Relaxed structures from a DFT study of these cases:
- a Si dangling bond (backed by three C) with added F near the interface of SiO2 on 4H-SiC(1-100)
- a Si dangling bond (backed by three C) near the interface of SiO2 on 4H-SiC(1-100)

They can include metastable forms and reference structures, such as a clean host or a free molecule. Learned potentials proposed many of the starting structures, and made any amorphous part.

A periodic cell (C80FH4O69Si112, net moment 1 μB), relaxed in r2SCAN:
266
Lattice="12.3112 0 0 0 10.0772 0 -0.1149 0.7693 25.09" pbc="T T T"
Si 4.547 5.264 0.141
C 4.619 7.178 0.137
Si 7.644 5.158 0.162
C 7.776 7.062 0.187
C 1.5 7.169 0.22
H 3.048 10.011 0.157
Si 10.743 5.133 0.311
Si 1.487 5.278 0.277
C 10.75 7.025 0.351
C 6.102 4.562 1.007
Si 6.179 7.762 1.035
Si 12.298 2.638 1.125
Si 6.116 2.68 1.107
Si 3.04 2.765 1.088
C 9.163 4.532 1.12
C 12.293 4.522 1.115
C 3.046 4.66 1.141
Si 3.068 7.744 1.113
C 6.184 9.644 1.14
Si 9.196 2.687 1.216
Si 12.288 7.748 1.163
Si 9.225 7.75 1.185
C 3.055 9.611 1.181
C 9.204 9.645 1.168
C 12.241 9.626 1.173
Si 1.507 0.178 2.017
Si 4.608 0.187 1.998
C 1.532 2.068 1.987
C 4.57 2.083 1.962
Si 7.676 0.181 2.079
Si 10.735 0.178 2.085
C 7.645 2.078 2.058
C 10.755 2.073 2.061
Si 6.149 5.203 2.817
C 6.17 7.102 2.832
Si 3.058 5.229 2.904
Si 9.192 5.204 2.912
Si 12.265 5.186 2.884
C 3.066 7.119 2.902
C 9.219 7.101 2.939
C 12.287 7.087 2.921
C 1.479 4.576 3.737
C 4.64 4.581 3.704
Si 1.519 2.682 3.769
Si 4.588 2.686 3.752
Si 7.662 2.7 3.822
Si 10.754 2.697 3.826
C 7.656 4.588 3.799
C 10.738 4.585 3.811
Si 1.517 7.73 3.8
Si 4.622 7.736 3.759
Si 7.676 7.729 3.802
Si 10.758 7.725 3.827
C 1.5 9.608 3.798
C 4.618 9.615 3.781
C 7.68 9.618 3.839
C 10.746 9.615 3.846
C 3.056 1.995 4.61
Si -0.019 0.177 4.714
Si 6.134 0.179 4.701
Si 9.214 0.179 4.73
C -0.016 2.076 4.7
C 6.12 2.076 4.683
C 9.211 2.077 4.717
Si 3.059 10.208 4.663
Si 1.464 5.232 5.505
Si 4.649 5.232 5.471
Si 7.663 5.226 5.593
Si 10.75 5.224 5.601
C 1.509 7.116 5.593
C 4.62 7.119 5.557
C 7.678 7.118 5.589
C 10.755 7.116 5.608
C 3.058 4.481 5.853
Si 3.053 2.669 6.346
Si -0.018 2.707 6.482
Si 6.125 2.704 6.46
Si 9.217 2.708 6.495
C -0.015 4.603 6.514
C 6.108 4.599 6.488
C 9.213 4.599 6.491
Si -0.024 7.749 6.499
Si 3.068 7.699 6.475
Si 9.216 7.748 6.491
Si 6.144 7.75 6.471
C -0.023 9.632 6.496
C 3.057 9.604 6.478
C 6.141 9.632 6.48
C 9.221 9.636 6.506
C 1.509 2.085 7.348
C 4.595 2.081 7.322
C 7.67 2.09 7.362
C 10.761 2.098 7.402
Si 1.515 10.269 7.371
Si 4.599 10.265 7.353
Si 7.678 10.272 7.375
Si 10.76 10.275 7.398
F 3.082 4.016 7.835
Si 9.216 5.239 8.278
Si -0.038 5.257 8.318
Si 6.126 5.255 8.279
C -0.029 7.144 8.299
C 3.07 7.106 8.31
C 6.151 7.142 8.257
C 9.218 7.134 8.277
Si 3.064 5.321 8.79
Si 4.61 2.735 9.111
Si 7.672 2.723 9.135
C 7.667 4.612 9.125
C 4.603 9.641 9.139
Si 1.486 2.726 9.155
Si 10.759 2.73 9.196
C 10.734 4.623 9.229
Si 1.502 7.774 9.189
Si 4.648 7.763 9.18
Si 7.686 7.767 9.165
Si 10.736 7.767 9.196
C 1.511 9.655 9.17
C 7.687 9.65 9.156
C 10.764 9.654 9.186
C 1.406 4.646 9.346
C 4.711 4.655 9.382
C 3.059 2.087 9.945
C 6.125 2.092 9.992
C 9.204 2.097 10.035
Si 3.068 10.262 10.03
Si 6.141 10.287 10.015
C -0.014 2.118 10.135
Si -0.021 10.294 10.102
Si 9.224 10.291 10.059
Si 7.659 5.255 10.883
Si 10.724 5.278 11.048
C 1.519 7.166 10.985
C 4.673 7.155 10.987
C 7.685 7.156 10.956
C 10.721 7.172 11.012
Si 1.433 5.277 11.067
Si 4.712 5.265 11.142
Si 3.042 2.74 11.648
Si 6.084 2.705 11.754
Si 9.219 2.702 11.808
C 3.037 4.632 11.828
C 9.137 4.579 11.803
Si 3.115 7.74 11.827
Si -0.034 7.801 11.848
C 3.08 9.609 11.821
C 6.149 9.708 11.788
Si 6.188 7.839 11.865
Si 9.182 7.836 11.892
C -0.016 9.659 11.904
C 9.228 9.711 11.852
Si -0.018 2.778 11.967
C 6.256 4.574 11.96
C 12.234 4.677 12.028
C 4.524 2.128 12.625
C 1.616 2.084 12.681
C 7.622 2.132 12.664
C 10.733 2.104 12.745
Si 1.571 10.257 12.713
Si 4.601 10.313 12.68
Si 7.663 10.347 12.697
Si 10.762 10.312 12.811
O 8.759 4.941 13.193
O 3.278 6.964 13.282
O 12.226 7.147 13.353
Si 2.978 5.374 13.532
O 6.392 7.515 13.491
O 8.981 7.574 13.525
Si 7.222 4.447 13.592
Si 0.054 5.553 13.689
H 10.65 2.498 13.768
O 7.365 2.831 13.937
O 2.125 2.557 13.983
H 4.636 9.849 14.082
Si 3.77 2.809 14.162
O 1.72 9.744 14.242
O 7.628 9.735 14.213
O 1.543 5.298 14.266
O 4.001 4.437 14.394
Si 7.669 8.105 14.362
O 10.817 9.83 14.378
O 6.709 5.127 14.93
O 11.35 5.157 14.869
O 4.214 2.091 15.514
Si 1.758 9.024 15.686
O 2.793 7.767 15.757
Si 11.184 9.422 15.908
O 7.66 7.817 15.954
O 0.236 8.538 15.984
Si 11.312 4.717 16.421
Si 6.112 5.184 16.429
O 10.998 3.129 16.48
O 5.077 6.434 16.454
O 9.96 8.68 16.625
O 11.503 0.642 16.798
Si 3.991 7.55 16.841
O 2.278 10.122 16.771
Si 4.195 2.856 16.943
O 5.481 3.806 16.994
O 2.945 3.874 17.085
O 10.104 5.488 17.14
O 4.624 9.05 17.112
O 0.436 4.955 17.172
Si 8.509 8.365 17.264
O 7.388 5.308 17.366
Si 11.685 2.055 17.479
O 0.927 2.44 17.709
Si 3.584 10.169 17.744
Si 1.528 3.941 17.839
O 4.163 1.594 17.964
O 7.771 9.659 17.962
Si 8.788 5.564 18.076
O 3.254 7.113 18.221
O 8.675 7.178 18.392
O 11.026 2.156 18.942
O 8.913 4.377 19.191
O 3.179 9.602 19.21
O 1.822 4.336 19.372
Si 8.025 10.213 19.501
Si 3.335 8.02 19.565
O 9.601 9.803 19.605
O 7.896 1.792 19.787
O 4.824 7.784 20.138
Si 8.569 3.244 20.336
O 11.698 8.154 20.331
Si 11.287 2.159 20.542
O 2.09 7.596 20.476
O 7.024 9.318 20.471
Si 10.682 9.375 20.728
Si 1.213 4.337 20.866
O 0.209 3.079 21.017
O 11.554 10.713 21.036
O 9.91 2.777 21.124
O 0.388 5.73 21.052
Si 0.61 7.337 21.062
Si 6.121 8.065 21.056
O 6.94 6.668 21.209
O 7.779 4.168 21.444
O 2.458 4.136 21.915
O 9.68 8.985 21.926
Si 7.812 5.648 22.138
O 9.25 6.435 22.306
O 5.505 8.324 22.523
O 0.613 7.893 22.566
Si 9.384 7.892 23.044
O 2.944 8.948 23.096
Si 2.762 4.498 23.461
Si 1.414 8.782 23.631
Si 4.482 8.915 23.6
O 4.115 5.407 23.718
O 7.337 5.472 23.688
O 0.78 10.297 23.669
O 4.973 10.482 23.722
O 7.66 0.882 23.838
O 10.498 0.854 23.87
O 1.474 5.414 23.865
O 8.009 8.234 23.884
H 10.646 5.494 23.988
O 10.659 8.123 24.025
Si 11.987 1.024 24.544
Si 6.185 1.103 24.534
O 2.871 3.245 24.53
Si 9.078 1.194 24.587
O -0.099 2.644 24.735
O 5.985 2.714 24.717
O 9.088 2.816 24.803

A periodic cell (C80FH4O69Si112, net moment 1 μB), relaxed in r2SCAN:
266
Lattice="12.3112 0 0 0 10.0772 0 -0.1149 0.7693 25.09" pbc="T T T"
Si 4.545 5.263 0.137
C 4.617 7.177 0.137
Si 7.644 5.156 0.158
C 7.775 7.06 0.188
C 1.497 7.168 0.221
H 3.043 10.01 0.157
Si 10.749 5.131 0.323
Si 1.484 5.277 0.277
C 10.749 7.023 0.359
C 6.099 4.56 1.004
Si 6.176 7.76 1.035
Si 12.296 2.636 1.131
Si 6.115 2.677 1.104
Si 3.037 2.762 1.085
C 9.162 4.53 1.119
C 12.3 4.521 1.134
C 3.043 4.658 1.137
Si 3.065 7.744 1.11
C 6.182 9.641 1.14
Si 9.194 2.685 1.216
Si 9.223 7.748 1.189
Si 12.288 7.746 1.169
C 3.051 9.61 1.181
C 9.201 9.643 1.17
C 12.239 9.624 1.177
Si 1.504 0.174 2.02
Si 4.606 0.181 1.997
C 1.532 2.067 1.991
C 4.567 2.078 1.959
Si 7.673 0.179 2.08
Si 10.732 0.176 2.088
C 7.641 2.077 2.058
C 10.752 2.072 2.063
Si 6.148 5.202 2.81
C 6.164 7.101 2.834
Si 3.057 5.233 2.892
Si 9.19 5.203 2.909
Si 12.275 5.186 2.903
C 3.062 7.119 2.9
C 9.216 7.1 2.942
C 12.29 7.085 2.93
Si 4.59 2.678 3.744
C 4.629 4.573 3.688
Si 1.514 2.677 3.771
Si 7.659 2.699 3.822
Si 10.748 2.696 3.828
C 1.507 4.573 3.768
C 7.653 4.588 3.794
C 10.737 4.584 3.81
Si 1.518 7.728 3.809
Si 4.614 7.733 3.764
Si 7.671 7.729 3.806
Si 10.754 7.725 3.833
C 1.498 9.607 3.803
C 4.613 9.612 3.782
C 7.675 9.618 3.841
C 10.743 9.615 3.848
C 3.054 2 4.605
Si 6.129 0.177 4.704
Si 9.209 0.179 4.733
Si 12.288 0.176 4.718
C -0.018 2.076 4.7
C 6.114 2.074 4.683
C 9.206 2.078 4.716
Si 3.057 10.206 4.664
Si 4.659 5.214 5.421
Si 1.439 5.233 5.523
Si 7.657 5.228 5.59
Si 10.735 5.229 5.598
C 1.513 7.111 5.607
C 4.598 7.099 5.562
C 7.668 7.12 5.591
C 10.749 7.12 5.611
C 3.046 4.431 6
Si 3.04 2.582 6.355
Si -0.028 2.713 6.482
Si 6.119 2.711 6.46
Si 9.21 2.711 6.496
C 6.096 4.601 6.469
C 9.202 4.602 6.488
C 12.277 4.604 6.499
Si -0.029 7.748 6.513
Si 3.063 7.718 6.507
Si 6.131 7.743 6.482
Si 9.208 7.751 6.497
C -0.025 9.637 6.499
C 3.053 9.623 6.475
C 6.128 9.636 6.483
C 9.214 9.64 6.507
C 1.514 2.1 7.348
C 4.574 2.108 7.331
C 7.659 2.093 7.361
C 10.757 2.101 7.4
F 3.398 4.734 7.448
Si 1.511 10.272 7.383
Si 4.592 10.274 7.368
Si 7.671 10.274 7.381
Si 10.754 10.278 7.404
Si -0.033 5.247 8.305
Si 6.11 5.245 8.28
Si 9.211 5.245 8.279
C -0.029 7.144 8.303
C 6.136 7.14 8.263
C 9.211 7.139 8.276
C 3.06 7.205 8.343
Si 3.065 5.461 8.979
Si 1.492 2.728 9.144
Si 4.601 2.744 9.122
Si 7.665 2.732 9.138
C 7.664 4.619 9.118
C 4.609 9.667 9.148
Si 10.759 2.74 9.197
C 1.437 4.598 9.243
C 10.732 4.631 9.218
Si 1.499 7.81 9.201
Si 4.638 7.795 9.194
Si 7.677 7.767 9.168
Si 10.732 7.768 9.198
C 1.496 9.682 9.177
C 7.682 9.653 9.157
C 10.759 9.658 9.186
C 4.704 4.615 9.364
C 3.054 2.086 9.944
C 6.122 2.098 9.992
C 9.202 2.102 10.03
Si 3.063 10.268 10.036
Si 6.143 10.3 10.024
C -0.015 2.126 10.127
Si -0.03 10.309 10.107
Si 9.22 10.296 10.06
Si 7.653 5.257 10.882
Si 1.482 5.275 10.999
Si 10.728 5.281 11.039
C 1.505 7.172 10.981
C 4.676 7.154 10.989
C 7.682 7.159 10.956
C 10.714 7.175 11.008
Si 4.686 5.256 11.123
Si 3.038 2.734 11.652
Si 6.082 2.712 11.756
Si 9.217 2.708 11.805
C 3.033 4.607 11.836
C 9.138 4.584 11.795
Si 3.108 7.731 11.819
Si -0.041 7.801 11.847
C 3.077 9.605 11.82
C 6.149 9.708 11.791
Si 6.185 7.838 11.868
Si 9.18 7.839 11.891
C -0.023 9.662 11.903
C 9.226 9.716 11.852
Si -0.015 2.788 11.956
C 6.251 4.579 11.956
C 12.252 4.681 11.988
C 4.523 2.123 12.624
C 1.61 2.078 12.68
C 7.621 2.136 12.662
C 10.735 2.112 12.736
Si 1.566 10.254 12.711
Si 4.598 10.31 12.68
Si 7.661 10.351 12.7
Si 10.761 10.32 12.81
O 8.759 4.947 13.186
O 3.267 6.955 13.275
O 12.216 7.141 13.35
Si 2.971 5.364 13.525
O 6.392 7.517 13.494
O 8.981 7.579 13.524
Si 7.22 4.454 13.585
Si 0.057 5.543 13.66
H 10.653 2.51 13.758
O 7.366 2.838 13.934
O 2.119 2.545 13.986
H 4.631 9.842 14.082
Si 3.764 2.808 14.157
O 1.716 9.738 14.24
O 7.628 9.738 14.215
O 1.537 5.289 14.259
O 3.997 4.436 14.396
Si 7.669 8.107 14.362
O 10.817 9.841 14.379
O 11.349 5.129 14.838
O 6.714 5.129 14.929
O 4.208 2.089 15.511
Si 1.756 9.018 15.682
O 2.791 7.763 15.756
Si 11.185 9.422 15.904
O 7.659 7.816 15.954
O 0.234 8.533 15.98
Si 11.309 4.706 16.393
Si 6.111 5.181 16.424
O 10.996 3.118 16.472
O 5.076 6.432 16.454
O 9.96 8.68 16.62
O 11.507 0.633 16.806
Si 3.99 7.547 16.838
O 2.275 10.117 16.769
Si 4.192 2.855 16.937
O 5.48 3.803 16.989
O 2.944 3.876 17.085
O 10.096 5.477 17.11
O 4.622 9.048 17.11
O 0.429 4.951 17.154
Si 8.511 8.362 17.26
O 7.381 5.308 17.371
Si 11.685 2.052 17.475
O 0.926 2.44 17.707
Si 3.582 10.168 17.739
Si 1.522 3.943 17.828
O 4.16 1.593 17.96
O 7.773 9.654 17.964
Si 8.791 5.559 18.061
O 3.255 7.111 18.222
O 8.686 7.172 18.385
O 11.027 2.156 18.94
O 8.922 4.376 19.183
O 3.18 9.602 19.208
O 1.811 4.344 19.363
Si 8.025 10.214 19.498
Si 3.337 8.021 19.562
O 9.601 9.804 19.61
O 7.896 1.794 19.783
O 4.824 7.784 20.141
Si 8.573 3.246 20.327
O 11.701 8.158 20.329
Si 11.287 2.16 20.539
O 2.093 7.598 20.478
O 7.024 9.323 20.474
Si 10.684 9.377 20.728
Si 1.208 4.34 20.858
O 0.207 3.081 21.016
O 11.555 10.716 21.039
O 9.91 2.777 21.122
O 0.385 5.733 21.053
Si 0.611 7.339 21.059
Si 6.122 8.068 21.055
O 6.947 6.674 21.211
O 7.783 4.172 21.437
O 2.453 4.139 21.911
O 9.687 8.982 21.931
Si 7.815 5.649 22.135
O 9.255 6.431 22.318
O 5.507 8.323 22.524
O 0.611 7.894 22.565
Si 9.388 7.891 23.049
O 2.942 8.947 23.099
Si 2.755 4.497 23.457
Si 1.41 8.781 23.63
Si 4.481 8.914 23.598
O 4.107 5.406 23.717
O 7.333 5.47 23.685
O 0.78 10.297 23.674
O 4.97 10.481 23.723
O 7.658 0.879 23.84
O 10.497 0.852 23.874
O 1.465 5.41 23.867
O 8.012 8.236 23.888
H 10.671 5.489 24.001
O 10.661 8.121 24.034
Si 11.985 1.022 24.547
Si 6.183 1.1 24.533
O 2.867 3.245 24.528
Si 9.076 1.191 24.588
O -0.1 2.643 24.741
O 5.982 2.712 24.716
O 9.085 2.813 24.805

A periodic cell (C80FH4O69Si112, charge +1), relaxed in r2SCAN:
266
Lattice="12.3112 0 0 0 10.0772 0 -0.1149 0.7693 25.09" pbc="T T T"
Si 4.548 5.257 0.131
C 4.619 7.17 0.136
Si 7.646 5.151 0.155
C 7.777 7.054 0.188
C 1.498 7.16 0.22
H 3.045 10.003 0.156
Si 10.75 5.125 0.32
Si 1.486 5.27 0.271
C 10.751 7.016 0.359
C 6.102 4.554 1.003
Si 6.178 7.754 1.029
Si 12.297 2.629 1.127
Si 6.118 2.671 1.1
Si 3.039 2.755 1.079
C 9.164 4.524 1.121
C 12.303 4.514 1.134
C 3.045 4.65 1.135
Si 3.067 7.737 1.102
C 6.184 9.635 1.139
Si 9.195 2.68 1.215
Si 9.225 7.743 1.186
Si 12.29 7.739 1.164
C 3.053 9.603 1.18
C 9.203 9.638 1.17
C 12.24 9.617 1.177
Si 1.505 0.166 2.014
Si 4.609 0.174 1.99
C 1.534 2.059 1.989
C 4.569 2.07 1.957
Si 7.675 0.174 2.076
Si 10.733 0.17 2.084
C 7.643 2.071 2.059
C 10.754 2.066 2.065
Si 6.153 5.196 2.802
C 6.166 7.094 2.835
Si 3.06 5.228 2.881
Si 9.193 5.199 2.907
Si 12.275 5.179 2.897
C 3.064 7.113 2.9
C 9.218 7.095 2.945
C 12.292 7.077 2.932
Si 4.594 2.667 3.736
C 4.632 4.565 3.681
Si 1.514 2.665 3.763
Si 7.661 2.694 3.819
Si 10.75 2.69 3.825
C 1.512 4.564 3.766
C 7.654 4.583 3.797
C 10.741 4.579 3.815
Si 1.52 7.721 3.802
Si 4.617 7.727 3.756
Si 7.674 7.724 3.802
Si 10.756 7.721 3.829
C 1.499 9.598 3.803
C 4.616 9.604 3.783
C 7.677 9.613 3.841
C 10.745 9.61 3.849
C 3.055 1.982 4.599
Si -0.022 0.17 4.715
Si 6.132 0.172 4.7
Si 9.211 0.175 4.73
C -0.015 2.071 4.703
C 6.115 2.07 4.684
C 9.208 2.074 4.718
Si 3.059 10.189 4.657
Si 4.669 5.21 5.404
Si 1.43 5.229 5.508
Si 7.659 5.225 5.588
Si 10.735 5.226 5.598
C 1.516 7.104 5.611
C 4.599 7.093 5.565
C 7.669 7.117 5.593
C 10.752 7.116 5.615
C 3.044 4.412 5.959
Si 3.041 2.559 6.339
Si -0.029 2.706 6.479
Si 6.121 2.706 6.456
Si 9.21 2.707 6.493
C -0.027 4.6 6.511
C 6.091 4.598 6.476
C 9.203 4.599 6.492
Si -0.029 7.749 6.51
Si 3.065 7.708 6.502
Si 6.135 7.744 6.479
Si 9.21 7.75 6.496
C -0.022 9.636 6.502
C 3.055 9.611 6.485
C 6.129 9.634 6.485
C 9.216 9.638 6.509
C 4.573 2.11 7.335
C 1.517 2.103 7.355
C 7.66 2.092 7.363
C 10.758 2.099 7.402
F 3.393 4.683 7.423
Si 1.511 10.266 7.386
Si 4.596 10.269 7.369
Si 7.674 10.272 7.38
Si 10.754 10.276 7.403
Si 9.211 5.246 8.277
Si -0.035 5.262 8.308
Si 6.114 5.257 8.28
C -0.026 7.149 8.307
C 6.138 7.145 8.265
C 9.214 7.139 8.28
C 3.062 7.182 8.366
Si 3.069 5.419 8.858
Si 4.595 2.74 9.128
Si 7.668 2.73 9.137
C 7.658 4.619 9.122
Si 1.505 2.723 9.153
Si 10.758 2.737 9.195
C 10.739 4.63 9.223
Si 1.491 7.809 9.21
Si 4.652 7.795 9.205
Si 7.682 7.771 9.173
Si 10.73 7.773 9.203
C 1.502 9.679 9.182
C 4.607 9.664 9.153
C 7.683 9.656 9.16
C 10.762 9.661 9.189
C 1.466 4.629 9.269
C 4.673 4.644 9.384
C 3.058 2.087 9.953
C 6.12 2.108 9.992
C 9.203 2.104 10.033
Si 3.066 10.266 10.044
Si 6.145 10.302 10.027
C -0.008 2.134 10.125
Si -0.027 10.309 10.109
Si 9.221 10.297 10.064
Si 7.657 5.262 10.886
Si 1.443 5.271 11.045
Si 10.722 5.284 11.043
C 1.516 7.165 10.986
C 4.676 7.157 10.995
C 7.683 7.162 10.959
C 10.717 7.177 11.012
Si 4.712 5.262 11.157
Si 3.041 2.741 11.658
Si 6.084 2.71 11.763
Si 9.219 2.706 11.81
C 3.034 4.635 11.823
C 9.137 4.583 11.8
Si 3.114 7.743 11.835
C 3.079 9.611 11.826
C 6.149 9.715 11.794
Si -0.041 7.803 11.853
Si 6.19 7.845 11.876
Si 9.18 7.842 11.9
C -0.017 9.664 11.905
C 9.227 9.717 11.854
Si -0.016 2.781 11.963
C 6.256 4.579 11.962
C 12.243 4.678 11.999
C 4.522 2.131 12.628
C 1.614 2.086 12.683
C 7.623 2.136 12.665
C 10.736 2.11 12.74
Si 1.569 10.258 12.723
Si 4.601 10.316 12.689
Si 7.664 10.351 12.707
Si 10.761 10.316 12.819
O 8.759 4.949 13.187
O 3.275 6.965 13.284
O 12.217 7.143 13.351
Si 2.974 5.378 13.536
O 6.393 7.52 13.496
O 8.979 7.578 13.527
Si 7.225 4.456 13.601
Si 0.052 5.549 13.681
H 10.659 2.507 13.762
O 7.366 2.838 13.934
O 2.122 2.566 13.981
H 4.635 9.85 14.09
Si 3.768 2.809 14.171
O 1.722 9.743 14.246
O 7.628 9.737 14.218
O 1.538 5.296 14.259
O 4.002 4.439 14.384
Si 7.67 8.107 14.374
O 10.819 9.834 14.379
O 11.343 5.123 14.842
O 6.714 5.131 14.938
O 4.212 2.089 15.516
Si 1.757 9.018 15.694
O 2.792 7.763 15.756
Si 11.184 9.416 15.911
O 7.657 7.813 15.96
O 0.234 8.528 15.974
Si 11.302 4.698 16.404
Si 6.109 5.185 16.439
O 5.072 6.432 16.449
O 10.993 3.11 16.471
O 9.957 8.672 16.615
O 11.508 0.628 16.805
Si 3.989 7.548 16.845
O 2.273 10.117 16.778
Si 4.19 2.854 16.949
O 5.477 3.803 16.99
O 2.94 3.873 17.076
O 10.086 5.471 17.108
O 4.62 9.049 17.113
O 0.426 4.947 17.151
Si 8.512 8.359 17.271
O 7.376 5.312 17.384
Si 11.684 2.046 17.479
O 0.925 2.437 17.703
Si 1.52 3.939 17.828
Si 3.581 10.165 17.752
O 4.156 1.592 17.968
O 7.773 9.652 17.965
Si 8.789 5.555 18.072
O 3.253 7.109 18.224
O 8.69 7.17 18.392
O 11.026 2.149 18.942
O 8.924 4.37 19.187
O 3.179 9.596 19.217
O 1.812 4.339 19.361
Si 8.026 10.21 19.502
Si 3.337 8.013 19.57
O 9.601 9.796 19.609
O 7.898 1.788 19.786
O 4.825 7.776 20.143
Si 8.575 3.237 20.332
O 11.7 8.148 20.329
Si 11.288 2.151 20.541
O 2.093 7.588 20.483
O 7.026 9.316 20.475
Si 10.685 9.369 20.727
Si 1.209 4.331 20.857
O 0.211 3.07 21.015
O 11.556 10.706 21.039
O 9.913 2.769 21.126
O 0.384 5.723 21.055
Si 0.609 7.329 21.058
Si 6.126 8.06 21.054
O 6.952 6.667 21.211
O 7.785 4.163 21.442
O 2.456 4.13 21.907
O 9.688 8.977 21.932
Si 7.817 5.641 22.134
O 9.257 6.422 22.325
O 5.513 8.315 22.526
O 0.608 7.883 22.567
Si 9.389 7.885 23.048
O 2.943 8.937 23.097
Si 2.757 4.487 23.45
Si 1.411 8.773 23.623
Si 4.483 8.907 23.592
O 4.109 5.397 23.716
O 7.333 5.463 23.686
O 0.784 10.29 23.675
O 4.968 10.474 23.724
O 7.659 0.873 23.839
O 10.499 0.845 23.874
O 1.467 5.399 23.866
O 8.015 8.233 23.893
H 10.672 5.477 24
O 10.662 8.116 24.036
Si 11.987 1.015 24.542
Si 6.184 1.094 24.527
O 2.869 3.236 24.527
Si 9.078 1.186 24.583
O -0.098 2.636 24.741
O 5.984 2.705 24.715
O 9.088 2.807 24.806
